Relaxed structures from a DFT study of interstitial O in amorphous In-Ga-Zn oxide (In:Ga:Zn = 1:4:1)

They can include metastable forms and reference structures, such as a clean host or a free molecule. Learned potentials proposed many of the starting structures, and made any amorphous part.

A periodic cell (Ga48In12O103Zn12, charge -1, net moment 1 μB), relaxed in r2SCAN:
175
Lattice="12.8583 0 0 0 12.8583 0 0 0 12.8583" pbc="T T T"
O 0.762 7.42 0.031
O 2.648 10.925 0.05
Ga 11.901 8.182 0.136
Ga 6.177 10.189 0.108
Ga 9.695 2.463 0.224
In 1.729 12.82 0.249
Ga 6.524 6.778 0.352
O 6.011 1.235 0.627
Ga 3.432 5.17 0.552
O 11.029 6.486 0.649
O 7.469 11.533 0.556
O 8.169 5.889 0.663
Zn 11.637 12.378 0.813
O 11.176 1.574 0.851
O 6.726 8.56 0.915
O 4.136 3.451 0.958
O 1.511 2.073 1.191
Ga 5.121 12.465 1.263
Zn 7.055 4.341 1.416
O 3.469 0.39 1.712
O 8.636 2.981 1.654
O 2.155 8.796 1.734
O 5.187 10.585 1.723
Ga 8.982 11.407 1.657
O 9.369 9.478 1.842
O 0.493 12.165 1.797
In 12.557 2.731 1.92
Ga 3.163 2.263 1.982
O 5.93 6.002 1.953
O 11.973 8.727 1.995
Zn 7.089 1.604 2.293
O 3.007 5.759 2.321
Zn 3.586 9.808 2.331
Ga 11.355 5.996 2.373
O 10.594 11.931 2.529
O 11.106 4.188 2.563
Ga 0.751 8.112 2.641
O 0.26 6.325 2.842
O 8.332 0.23 2.885
O 6.466 3.25 3.002
In 6.656 8.959 2.971
O 5.735 0.014 3.107
Ga 4.6 6.471 3.086
Ga 10.533 8.879 3.134
Ga 9.417 3.619 3.173
O 8.022 10.495 3.227
Ga 0.377 0.005 3.427
O 10.203 7.054 3.418
O 11.968 1.357 3.532
O 4.638 8.33 3.508
Ga 10.079 0.542 3.595
O 0.967 3.632 3.605
Ga 1.651 5.335 3.589
O 3.735 2.445 3.759
In 3.822 0.014 3.974
Ga 7.142 11.981 3.995
O 3.302 10.727 4.125
Ga 5.22 3.536 4.229
O 1.866 0.571 4.313
O 8.581 4.741 4.305
O 0.833 8.739 4.321
O 9.706 2.249 4.391
Ga 8.734 6.514 4.424
O 4.711 5.285 4.491
O 7.256 7.618 4.483
Zn 1.505 10.459 4.771
O 12.837 11.689 4.827
Zn 1.849 2.459 4.866
O 6.017 10.616 4.927
Zn 11.764 2.634 5.039
O 10.671 9.375 4.966
Ga 4.482 9.572 5.145
O 2.157 6.18 5.151
O 10.047 12.467 5.259
Ga 11.199 11.074 5.386
O 7.343 12.641 5.758
O 4.564 0.354 5.905
O 11.081 4.169 5.909
Zn 9.289 3.358 6.046
O 5.504 3.115 6.089
O 9.151 7.095 6.164
In 1.153 7.804 6.152
In 3.918 6.011 6.313
O 12.091 7.021 6.303
O 4.435 8.098 6.333
O 12.788 1.731 6.38
Ga 10.633 8.086 6.458
Ga 5.743 11.887 6.521
O 2.495 2.666 6.624
O 1.528 9.892 6.635
Ga 4.13 1.921 6.725
In 7.207 7.572 6.747
Ga 8.908 12.818 6.716
O 4.381 10.587 6.869
In 0.375 12.699 6.922
O 5.93 5.934 6.996
Ga 11.779 5.323 7.103
O 11.746 11.282 7.166
Ga 6.467 4.175 7.287
O 8.262 4.377 7.264
O 9.333 1.604 7.383
O 0.615 4.857 7.606
Ga 2.712 10.77 7.699
O 2.239 12.517 7.719
O 2.07 7.261 7.912
O 6.559 9.201 7.926
O 9.06 11.363 7.887
In 0.689 2.798 8.045
O 3.648 4.939 8.111
Ga 4.723 8.812 8.076
O 10.56 8.793 8.154
O 6.282 12.275 8.301
O 10.652 5.958 8.412
O 4.459 1.896 8.528
Ga 10.659 10.599 8.466
Ga 1.964 5.49 8.706
O 7.744 6.673 8.781
O 11.575 3.231 8.901
Ga 9.013 5.229 8.86
Ga 10.04 2.248 8.951
O 3.273 9.583 8.992
O 0.483 0.9 9.133
O 5.987 4.071 9.153
Zn 5.857 6.017 9.229
In 7.47 10.723 9.156
Ga 4.058 3.54 9.346
O 4.671 7.458 9.405
Ga 5.338 0.546 9.451
O 2.044 3.566 9.554
Ga 1.969 8.241 9.619
Ga 2.113 0.069 9.701
O 8.912 3.534 9.712
In 11.357 7.451 9.828
O 0.205 8.806 9.831
O 3.913 12.325 9.773
O 11.067 10.981 10.186
O 1.556 11.219 10.172
O 10.62 0.993 10.255
O 2.08 6.431 10.294
Ga 8.018 7.541 10.436
O 8.374 9.316 10.409
Zn 7.28 3.229 10.641
Zn 11.608 4.011 10.738
O 9.355 6.275 10.73
O 7.969 12.104 10.668
Ga 12.442 1.117 10.793
O 6.185 1.451 10.81
O 12.269 5.808 10.812
Ga 12.811 10.62 10.838
In 3.701 10.758 11.108
O 3.954 3.259 11.187
O 6.518 6.962 11.324
Ga 4.606 7.76 11.261
Ga 9.593 12.738 11.309
O 2.257 1.083 11.351
Ga 1.973 2.991 11.402
O 2.836 8.691 11.367
O 5.39 9.48 11.417
O 0.078 2.747 11.468
O 10.711 8.367 11.629
Zn 9.796 10.007 11.566
Ga 0.971 6.047 11.715
O 12.698 12.535 11.902
Ga 6.964 0.154 12.085
O 8.639 1.204 12.246
O 10.256 3.966 12.204
O 5.304 11.936 12.27
Ga 5.238 2.664 12.413
O 6.643 3.81 12.358
O 1.874 4.628 12.515
Ga 9.66 5.695 12.491
O 0.008 9.854 12.517
O 4.413 6.534 12.662
O 10.044 11.561 12.707
Ga 1.738 9.207 12.828

A periodic cell (Ga48In12O103Zn12, charge -1, net moment 1 μB), relaxed in HSE06:
175
Lattice="12.8583 0 0 0 12.8583 0 0 0 12.8583" pbc="T T T"
O 0.764 7.415 0.027
O 2.629 10.94 0.025
Ga 11.908 8.173 0.128
Ga 6.167 10.194 0.127
Ga 9.694 2.473 0.229
In 1.711 12.823 0.249
Ga 6.534 6.8 0.359
Ga 3.433 5.171 0.55
O 6.002 1.234 0.622
O 7.467 11.535 0.552
O 8.166 5.896 0.654
O 11.019 6.493 0.655
Zn 11.625 12.4 0.808
O 11.177 1.6 0.858
O 4.119 3.444 0.944
O 6.725 8.572 0.943
O 1.497 2.074 1.212
Ga 5.108 12.469 1.257
Zn 7.055 4.345 1.403
O 3.463 0.393 1.707
O 8.642 2.994 1.659
O 2.156 8.804 1.723
O 5.167 10.597 1.717
Ga 8.965 11.42 1.663
O 0.48 12.182 1.796
In 12.556 2.723 1.949
O 5.923 6.005 1.938
O 9.371 9.481 1.887
Ga 3.155 2.257 1.98
O 11.977 8.722 1.992
Zn 7.078 1.611 2.289
O 3.013 5.758 2.321
Ga 11.366 5.996 2.369
Zn 3.594 9.787 2.357
O 10.57 11.956 2.515
O 11.116 4.192 2.558
Ga 0.758 8.111 2.627
O 0.27 6.327 2.832
O 8.316 0.243 2.905
O 6.466 3.258 3.002
In 6.666 8.964 2.991
O 5.72 0.007 3.106
Ga 4.606 6.47 3.079
Ga 9.431 3.623 3.172
Ga 10.562 8.867 3.152
O 8.006 10.513 3.206
Ga 0.379 0.008 3.43
O 10.22 7.052 3.426
O 11.967 1.353 3.543
O 4.656 8.327 3.512
Ga 10.065 0.545 3.6
O 0.974 3.64 3.613
Ga 1.655 5.338 3.587
O 3.739 2.459 3.748
Ga 7.131 11.983 3.998
In 3.822 12.857 3.973
O 3.298 10.719 4.139
Ga 5.219 3.543 4.223
O 1.881 0.578 4.279
O 8.604 4.752 4.3
O 0.852 8.718 4.312
O 9.714 2.256 4.39
Ga 8.746 6.521 4.429
O 4.716 5.292 4.488
O 7.275 7.628 4.488
Zn 1.494 10.444 4.782
O 12.848 11.697 4.833
Zn 1.876 2.458 4.855
O 6.009 10.615 4.934
O 10.697 9.383 4.971
Zn 11.754 2.613 5.068
O 2.165 6.171 5.153
Ga 4.482 9.576 5.158
O 10.047 12.464 5.259
Ga 11.212 11.087 5.39
O 7.342 12.625 5.767
O 4.566 0.351 5.898
O 11.084 4.163 5.928
Zn 9.286 3.377 6.041
O 5.503 3.125 6.083
In 1.157 7.787 6.143
O 9.154 7.118 6.164
In 3.929 6.018 6.303
O 12.097 7.018 6.312
O 4.42 8.101 6.337
O 12.791 1.725 6.403
Ga 10.646 8.089 6.462
Ga 5.736 11.88 6.521
O 2.499 2.643 6.624
O 1.526 9.861 6.635
Ga 4.14 1.921 6.717
Ga 8.907 12.817 6.715
In 7.219 7.573 6.755
O 4.374 10.583 6.874
O 5.936 5.948 6.988
In 0.36 12.711 6.97
Ga 11.78 5.322 7.112
O 11.746 11.294 7.167
Ga 6.458 4.186 7.284
O 8.251 4.377 7.266
O 9.337 1.594 7.39
O 0.609 4.852 7.623
Ga 2.7 10.747 7.695
O 2.219 12.486 7.73
O 2.063 7.258 7.906
O 6.559 9.193 7.921
O 9.066 11.362 7.886
In 0.689 2.801 8.052
O 3.651 4.937 8.09
Ga 4.722 8.807 8.077
O 10.579 8.794 8.15
O 6.266 12.25 8.307
O 10.652 5.959 8.42
O 4.482 1.892 8.514
Ga 10.663 10.596 8.46
Ga 1.974 5.493 8.691
O 7.743 6.667 8.788
O 11.576 3.22 8.907
Ga 9.012 5.228 8.859
Ga 10.04 2.245 8.953
O 3.272 9.573 8.99
O 0.487 0.9 9.132
O 5.975 4.078 9.141
In 7.482 10.727 9.146
Zn 5.857 6.024 9.224
Ga 4.058 3.53 9.331
O 4.677 7.465 9.414
Ga 5.331 0.535 9.45
O 2.059 3.561 9.538
Ga 1.969 8.236 9.614
Ga 2.102 0.052 9.714
O 8.905 3.533 9.699
In 11.361 7.445 9.835
O 0.205 8.79 9.83
O 3.902 12.329 9.793
O 11.081 10.97 10.174
O 1.544 11.207 10.166
O 10.616 0.992 10.261
O 2.074 6.429 10.279
Ga 8.017 7.543 10.436
O 8.37 9.316 10.39
Zn 7.27 3.215 10.628
Zn 11.613 4.015 10.744
O 9.353 6.285 10.734
O 7.972 12.1 10.667
Ga 12.441 1.117 10.791
O 6.19 1.436 10.8
O 12.271 5.814 10.82
Ga 12.811 10.592 10.827
In 3.701 10.758 11.114
O 3.957 3.228 11.168
O 6.522 6.988 11.338
Ga 4.601 7.765 11.268
Ga 9.582 12.75 11.319
O 2.238 1.078 11.355
O 0.088 2.748 11.445
Ga 1.979 2.988 11.384
O 2.831 8.692 11.363
O 5.37 9.482 11.45
Zn 9.801 10.01 11.541
O 10.721 8.371 11.623
Ga 0.979 6.049 11.707
O 12.695 12.544 11.904
Ga 6.959 0.15 12.083
O 10.242 3.971 12.198
O 8.637 1.209 12.255
O 6.637 3.8 12.349
O 5.307 11.936 12.272
Ga 5.232 2.663 12.412
O 1.89 4.631 12.492
Ga 9.657 5.699 12.489
O 0.011 9.841 12.507
O 4.408 6.532 12.654
O 10.036 11.561 12.699
Ga 1.74 9.215 12.821

A periodic cell (Ga48In12O103Zn12, charge -2), relaxed in r2SCAN:
175
Lattice="12.8583 0 0 0 12.8583 0 0 0 12.8583" pbc="T T T"
O 0.746 7.437 0.02
O 2.623 10.938 0.039
Ga 9.683 2.47 0.213
Ga 11.873 8.227 0.181
Ga 6.184 10.21 0.17
In 1.704 12.824 0.236
Ga 6.704 6.895 0.477
O 6.004 1.253 0.634
Ga 3.384 5.161 0.558
O 11.083 6.477 0.646
O 7.499 11.537 0.56
O 8.259 5.895 0.737
O 11.168 1.586 0.826
Zn 11.593 12.39 0.795
O 4.108 3.443 0.952
O 6.766 8.641 1.067
O 1.492 2.074 1.191
Ga 5.104 12.494 1.28
Zn 7.042 4.361 1.379
O 9.618 9.396 1.5
O 8.636 3.021 1.638
Ga 9.026 11.153 1.619
O 3.443 0.397 1.714
O 2.216 8.757 1.697
O 5.166 10.628 1.752
O 0.458 12.166 1.771
In 12.539 2.728 1.917
O 5.923 6.012 1.907
Ga 3.142 2.261 1.991
O 12.094 8.664 2.045
Zn 7.064 1.667 2.286
O 3.007 5.722 2.358
Ga 11.385 6.011 2.379
Zn 3.592 9.795 2.352
O 10.522 11.966 2.488
O 11.113 4.201 2.553
Ga 0.851 8.037 2.642
O 0.297 6.271 2.864
O 8.28 0.432 3.032
O 6.437 3.311 2.979
Ga 10.503 8.885 2.971
O 5.704 0.036 3.121
Ga 4.614 6.489 3.06
In 6.656 9.124 3.13
Ga 9.419 3.645 3.161
O 8.053 10.631 3.236
O 10.207 7.064 3.395
Ga 0.364 12.851 3.406
O 11.959 1.342 3.513
O 4.632 8.328 3.525
Ga 10.046 0.57 3.574
O 0.937 3.586 3.641
Ga 1.662 5.274 3.633
O 3.713 2.459 3.767
Ga 7.177 12.068 3.98
In 3.808 12.843 3.983
O 3.274 10.721 4.138
Ga 5.198 3.55 4.217
O 1.853 0.545 4.309
O 8.584 4.765 4.303
O 1.076 8.646 4.319
O 9.771 2.313 4.403
Ga 8.743 6.542 4.406
O 4.743 5.312 4.48
O 7.264 7.644 4.519
Zn 1.477 10.438 4.789
O 12.819 11.66 4.788
Zn 1.821 2.415 4.905
O 10.692 9.367 4.876
O 5.976 10.552 4.909
Zn 11.782 2.659 5.011
O 2.139 6.067 5.225
Ga 4.429 9.547 5.167
O 10.037 12.49 5.246
Ga 11.161 11.073 5.328
O 7.318 12.593 5.792
O 4.56 0.333 5.91
O 11.115 4.19 5.919
Zn 9.311 3.414 6.024
O 5.505 3.116 6.079
O 9.185 7.086 6.157
In 1.194 7.773 6.182
O 12.833 1.737 6.339
In 3.933 5.977 6.308
O 12.114 7.034 6.305
O 4.373 8.075 6.361
Ga 10.659 8.118 6.383
Ga 5.726 11.838 6.52
O 2.522 2.686 6.636
Ga 4.143 1.906 6.721
O 1.484 9.891 6.664
Ga 8.899 12.809 6.711
In 7.249 7.56 6.768
O 4.349 10.569 6.878
In 0.363 12.688 6.906
O 5.947 5.921 6.989
Ga 11.783 5.347 7.12
O 11.715 11.295 7.117
Ga 6.493 4.152 7.278
O 8.282 4.388 7.274
O 9.308 1.602 7.37
O 0.612 4.868 7.642
Ga 2.681 10.757 7.728
O 2.231 12.514 7.708
O 6.556 9.194 7.909
O 9.056 11.357 7.886
In 0.685 2.8 8.034
O 2.083 7.254 7.951
Ga 4.72 8.8 8.087
O 10.574 8.793 8.097
O 3.683 4.963 8.156
O 6.255 12.231 8.31
O 10.645 5.96 8.433
Ga 10.666 10.591 8.439
O 4.468 1.875 8.525
Ga 1.972 5.485 8.736
O 7.707 6.659 8.819
Ga 10.028 2.245 8.925
O 11.566 3.224 8.875
Ga 9.008 5.235 8.902
O 3.281 9.573 9.005
O 0.473 0.898 9.107
O 5.998 4.043 9.138
Zn 5.782 5.982 9.147
In 7.479 10.706 9.161
Ga 4.065 3.515 9.347
Ga 5.338 0.52 9.459
O 2.05 3.553 9.542
O 4.728 7.482 9.463
Ga 2.101 0.065 9.694
O 8.911 3.522 9.713
Ga 1.979 8.235 9.65
In 11.379 7.463 9.808
O 0.215 8.804 9.822
O 3.9 12.316 9.785
O 1.538 11.213 10.135
O 10.607 0.978 10.213
O 11.072 10.957 10.155
O 2.083 6.422 10.322
O 8.376 9.298 10.418
Ga 7.984 7.526 10.473
Zn 7.293 3.188 10.65
Zn 11.604 4.008 10.713
O 9.319 6.252 10.749
O 7.937 12.115 10.652
Ga 12.421 1.106 10.764
O 6.167 1.444 10.816
O 12.272 5.798 10.787
Ga 12.8 10.618 10.829
In 3.712 10.754 11.129
O 3.945 3.262 11.186
O 2.252 1.086 11.339
Ga 4.619 7.743 11.332
Ga 9.569 12.743 11.275
O 0.064 2.735 11.43
Ga 1.957 2.989 11.395
O 2.833 8.712 11.365
O 6.534 7.015 11.481
O 5.382 9.475 11.506
O 10.737 8.336 11.604
Zn 9.804 9.965 11.617
Ga 0.95 6.05 11.73
O 12.695 12.538 11.878
Ga 6.964 0.151 12.103
O 8.623 1.24 12.196
O 10.266 3.966 12.191
O 6.645 3.806 12.347
O 5.303 11.953 12.293
Ga 5.226 2.674 12.415
O 1.821 4.601 12.527
Ga 9.71 5.702 12.5
O 12.855 9.871 12.518
O 10.058 11.583 12.632
O 4.262 6.545 12.671
Ga 1.725 9.202 12.823
